Relaxed structures from a DFT study of BuSH adsorbed on Si(100)-(2×1), with one H on each dimer atom

They can include metastable forms and reference structures, such as a clean host or a free molecule. Learned potentials proposed many of the starting structures, and made any amorphous part.

A slab (C4H34SSi56), relaxed in r2SCAN+rVV10 with the first 32 atoms held:
95
Lattice="10.8715 0 0 0 10.8715 0 0 0 31" pbc="T T F"
H 0.806 0.806 5.006
H 6.239 0.804 5
H 1.912 1.912 5.006
H 7.35 1.914 5
H 3.524 3.524 5.006
H 8.957 3.522 5
H 4.63 4.63 5.006
H 10.068 4.632 5
H 0.804 6.239 5
H 6.242 6.242 5.006
H 7.348 7.348 5.006
H 1.914 7.35 5
H 3.522 8.957 5
H 8.959 8.959 5.006
H 4.632 10.068 5
H 10.066 10.066 5.006
Si 0 0 5.928
Si 5.436 0 5.928
Si 2.718 2.718 5.928
Si 8.154 2.718 5.928
Si 0 5.436 5.928
Si 5.436 5.436 5.928
Si 2.718 8.154 5.928
Si 8.154 8.154 5.928
Si 4.077 1.359 7.287
Si 9.513 1.359 7.287
Si 1.359 4.077 7.287
Si 6.795 4.077 7.287
Si 4.077 6.795 7.287
Si 9.513 6.795 7.287
Si 1.359 9.513 7.287
Si 6.795 9.513 7.287
Si 8.131 0.022 8.643
Si 5.458 2.696 8.643
Si 10.849 2.742 8.645
Si 8.178 5.413 8.645
Si 2.693 5.459 8.643
Si 0.023 8.129 8.643
Si 5.415 8.176 8.644
Si 2.741 10.849 8.644
Si 1.36 1.361 9.919
Si 4.074 4.076 9.916
Si 6.798 6.795 9.92
Si 9.511 9.509 9.918
Si 6.797 1.361 10.081
Si 9.516 4.079 10.087
Si 1.353 6.79 10.085
Si 4.077 9.511 10.082
Si 2.715 2.723 11.238
Si 5.433 5.435 11.228
Si 8.16 8.149 11.241
Si -0.001 10.87 11.229
Si 5.438 0.002 11.478
Si 8.155 2.72 11.484
Si 10.87 5.434 11.499
Si 2.714 8.149 11.478
Si 9.59 1.281 12.722
Si 4.005 1.434 12.719
Si 1.437 4.003 12.742
Si 6.716 4.154 12.72
Si 4.146 6.715 12.718
Si 9.435 6.866 12.747
Si 6.871 9.44 12.72
Si 1.282 9.584 12.716
Si 2.22 0.495 13.932
Si 0.519 2.193 13.934
Si 4.932 3.223 13.939
Si 7.621 5.954 13.94
Si 5.927 7.657 13.931
Si 10.368 8.665 13.947
Si 8.662 10.364 13.94
Si 3.234 4.927 13.951
H 2.593 0.119 15.33
H 0.15 2.526 15.338
H 5.311 2.847 15.334
H 7.944 5.587 15.346
H 5.551 8.033 15.327
H 10.756 8.323 15.347
H 8.293 10.738 15.338
H 2.887 5.304 15.351
H 8.958 3.362 16.165
S 0.014 5.549 16.505
H 7.171 1.575 16.71
H 9.84 6.333 16.815
C 9.034 3.561 17.239
H 0.314 3.393 17.375
H 8.267 4.31 17.466
C 10.404 4.137 17.553
H 9.48 1.518 17.73
C 7.338 1.763 17.773
C 8.748 2.281 18.018
H 6.591 2.492 18.098
H 7.152 0.831 18.309
H 10.475 4.433 18.601
H 8.897 2.462 19.088

A slab (C4H34SSi56), relaxed in r2SCAN+rVV10 with the first 32 atoms held:
95
Lattice="10.8715 0 0 0 10.8715 0 0 0 31" pbc="T T F"
H 0.806 0.806 5.006
H 6.239 0.804 5
H 1.912 1.912 5.006
H 7.35 1.914 5
H 3.524 3.524 5.006
H 8.957 3.522 5
H 4.63 4.63 5.006
H 10.068 4.632 5
H 0.804 6.239 5
H 6.242 6.242 5.006
H 7.348 7.348 5.006
H 1.914 7.35 5
H 3.522 8.957 5
H 8.959 8.959 5.006
H 4.632 10.068 5
H 10.066 10.066 5.006
Si 0 0 5.928
Si 5.436 0 5.928
Si 2.718 2.718 5.928
Si 8.154 2.718 5.928
Si 0 5.436 5.928
Si 5.436 5.436 5.928
Si 2.718 8.154 5.928
Si 8.154 8.154 5.928
Si 4.077 1.359 7.287
Si 9.513 1.359 7.287
Si 1.359 4.077 7.287
Si 6.795 4.077 7.287
Si 4.077 6.795 7.287
Si 9.513 6.795 7.287
Si 1.359 9.513 7.287
Si 6.795 9.513 7.287
Si 8.131 0.026 8.643
Si 5.459 2.699 8.644
Si 10.846 2.741 8.643
Si 8.175 5.413 8.644
Si 2.696 5.46 8.644
Si 0.027 8.13 8.643
Si 5.412 8.175 8.644
Si 2.742 10.846 8.643
Si 1.357 1.356 9.913
Si 4.081 4.083 9.921
Si 6.791 6.792 9.921
Si 9.517 9.515 9.913
Si 6.797 1.365 10.084
Si 9.51 4.077 10.085
Si 1.363 6.796 10.086
Si 4.077 9.509 10.085
Si 0.002 0 11.235
Si 2.716 2.717 11.22
Si 8.158 8.155 11.22
Si 5.435 5.439 11.252
Si 5.437 0.002 11.475
Si 8.151 2.723 11.494
Si 0 5.436 11.479
Si 2.722 8.151 11.495
Si 9.591 1.284 12.727
Si 4.002 1.439 12.708
Si 1.438 3.999 12.711
Si 6.717 4.156 12.749
Si 9.433 6.87 12.714
Si 6.876 9.438 12.706
Si 1.284 9.589 12.732
Si 4.155 6.722 12.754
Si 2.218 0.515 13.936
Si 0.512 2.215 13.938
Si 3.219 4.916 13.948
Si 10.358 8.657 13.937
Si 8.658 10.363 13.937
Si 4.921 3.212 13.952
Si 7.651 5.956 13.956
Si 5.956 7.667 13.95
H 2.615 0.155 15.329
H 0.142 2.597 15.334
H 5.28 2.788 15.335
H 2.778 5.265 15.33
H 8.07 5.591 15.342
H 5.606 8.119 15.326
H 10.719 8.262 15.332
H 8.275 10.733 15.333
H 3.391 7.343 16.398
H 1.625 9.203 16.724
S 5.516 5.389 17.052
H 6.267 6.456 17.374
C 3.511 7.312 17.486
H 3.262 5.171 17.652
H 4.276 8.058 17.731
C 1.747 9.096 17.804
C 4.001 5.936 17.904
H 1.425 6.965 17.867
H 2.486 9.835 18.125
C 2.196 7.686 18.161
H 0.795 9.348 18.273
H 4.163 5.887 18.982
H 2.303 7.594 19.248

A slab (C4H34SSi56), relaxed in r2SCAN+rVV10 with the first 32 atoms held:
95
Lattice="10.8715 0 0 0 10.8715 0 0 0 31" pbc="T T F"
H 0.806 0.806 5.006
H 6.239 0.804 5
H 1.912 1.912 5.006
H 7.35 1.914 5
H 3.524 3.524 5.006
H 8.957 3.522 5
H 4.63 4.63 5.006
H 10.068 4.632 5
H 0.804 6.239 5
H 6.242 6.242 5.006
H 7.348 7.348 5.006
H 1.914 7.35 5
H 3.522 8.957 5
H 8.959 8.959 5.006
H 4.632 10.068 5
H 10.066 10.066 5.006
Si 0 0 5.928
Si 5.436 0 5.928
Si 2.718 2.718 5.928
Si 8.154 2.718 5.928
Si 0 5.436 5.928
Si 5.436 5.436 5.928
Si 2.718 8.154 5.928
Si 8.154 8.154 5.928
Si 4.077 1.359 7.287
Si 9.513 1.359 7.287
Si 1.359 4.077 7.287
Si 6.795 4.077 7.287
Si 4.077 6.795 7.287
Si 9.513 6.795 7.287
Si 1.359 9.513 7.287
Si 6.795 9.513 7.287
Si 8.132 0.024 8.644
Si 5.459 2.698 8.643
Si 10.848 2.74 8.643
Si 8.174 5.413 8.644
Si 2.695 5.461 8.644
Si 0.027 8.131 8.642
Si 5.412 8.176 8.644
Si 2.742 10.845 8.642
Si 1.357 1.352 9.913
Si 4.08 4.082 9.919
Si 6.79 6.792 9.921
Si 9.519 9.515 9.915
Si 6.795 1.362 10.082
Si 9.51 4.077 10.082
Si 1.363 6.799 10.086
Si 4.074 9.508 10.086
Si 2.719 2.712 11.217
Si 5.427 5.444 11.249
Si 8.16 8.153 11.221
Si 0.005 10.868 11.24
Si 5.434 0.001 11.476
Si 8.152 2.72 11.486
Si -0.001 5.437 11.476
Si 2.718 8.154 11.5
Si 9.588 1.284 12.724
Si 3.998 1.434 12.714
Si 1.433 3.993 12.7
Si 6.717 4.155 12.732
Si 9.439 6.874 12.718
Si 6.878 9.44 12.703
Si 1.286 9.591 12.745
Si 4.144 6.722 12.758
Si 2.214 0.519 13.949
Si 0.508 2.217 13.935
Si 4.924 3.218 13.939
Si 3.21 4.907 13.937
Si 7.651 5.95 13.94
Si 5.956 7.661 13.934
Si 10.358 8.662 13.947
Si 8.656 10.365 13.938
H 2.601 0.175 15.347
H 0.133 2.61 15.327
H 5.29 2.831 15.335
H 2.782 5.221 15.327
H 8.037 5.587 15.338
H 5.636 8.09 15.325
H 10.705 8.279 15.348
H 8.266 10.738 15.331
H 4.786 6.164 16.393
S 2.619 8.152 16.527
H 1.821 7.128 16.875
H 6.579 4.454 17.073
H 4.765 8.48 17.405
C 4.561 6.33 17.451
C 4.004 7.73 17.637
H 3.793 5.594 17.717
H 6.589 6.804 17.972
C 6.344 4.666 18.118
C 5.819 6.087 18.278
H 5.6 3.935 18.442
H 7.251 4.505 18.703
H 3.693 7.896 18.671
H 5.61 6.291 19.334

A slab (C4H34SSi56), relaxed in r2SCAN+rVV10 with the first 32 atoms held:
95
Lattice="10.8715 0 0 0 10.8715 0 0 0 31" pbc="T T F"
H 0.806 0.806 5.006
H 6.239 0.804 5
H 1.912 1.912 5.006
H 7.35 1.914 5
H 3.524 3.524 5.006
H 8.957 3.522 5
H 4.63 4.63 5.006
H 10.068 4.632 5
H 0.804 6.239 5
H 6.242 6.242 5.006
H 7.348 7.348 5.006
H 1.914 7.35 5
H 3.522 8.957 5
H 8.959 8.959 5.006
H 4.632 10.068 5
H 10.066 10.066 5.006
Si 0 0 5.928
Si 5.436 0 5.928
Si 2.718 2.718 5.928
Si 8.154 2.718 5.928
Si 0 5.436 5.928
Si 5.436 5.436 5.928
Si 2.718 8.154 5.928
Si 8.154 8.154 5.928
Si 4.077 1.359 7.287
Si 9.513 1.359 7.287
Si 1.359 4.077 7.287
Si 6.795 4.077 7.287
Si 4.077 6.795 7.287
Si 9.513 6.795 7.287
Si 1.359 9.513 7.287
Si 6.795 9.513 7.287
Si 8.131 0.023 8.643
Si 5.459 2.695 8.644
Si 10.848 2.742 8.644
Si 8.178 5.413 8.644
Si 2.694 5.459 8.643
Si 0.024 8.13 8.643
Si 5.413 8.178 8.644
Si 2.741 10.85 8.644
Si 1.359 1.36 9.919
Si 4.075 4.076 9.917
Si 6.795 6.795 9.917
Si 9.513 9.512 9.916
Si 6.796 1.36 10.083
Si 9.512 4.077 10.086
Si 1.358 6.792 10.084
Si 4.077 9.514 10.084
Si 2.717 2.72 11.236
Si 5.435 5.436 11.231
Si 8.154 8.154 11.233
Si 0 10.87 11.232
Si 5.438 0.003 11.483
Si 8.155 2.717 11.488
Si 0 5.433 11.488
Si 2.717 8.153 11.48
Si 9.592 1.28 12.727
Si 4.003 1.437 12.725
Si 1.433 3.998 12.734
Si 6.715 4.152 12.725
Si 4.15 6.718 12.72
Si 9.439 6.875 12.727
Si 6.873 9.44 12.723
Si 1.283 9.586 12.721
Si 2.219 0.498 13.939
Si 0.516 2.196 13.946
Si 4.921 3.233 13.945
Si 3.22 4.937 13.947
Si 7.636 5.952 13.93
Si 5.935 7.653 13.937
Si 10.37 8.661 13.949
Si 8.666 10.36 13.943
H 2.596 0.12 15.333
H 0.153 2.554 15.345
H 5.292 2.865 15.343
H 2.852 5.321 15.342
H 7.994 5.581 15.33
H 5.564 8.024 15.335
H 10.746 8.284 15.342
H 8.293 10.731 15.34
H 10.615 5.275 15.633
H 8.82 3.464 16.187
H 7.011 1.657 16.511
S 0.158 5.328 16.913
C 8.904 3.525 17.279
H 8.704 5.678 17.437
H 6.815 3.958 17.539
C 7.068 1.817 17.59
H 9.632 2.761 17.572
C 9.43 4.896 17.669
C 7.546 3.227 17.904
H 7.756 1.072 17.996
H 6.078 1.624 18.007
H 9.62 4.942 18.744
H 7.605 3.366 18.989
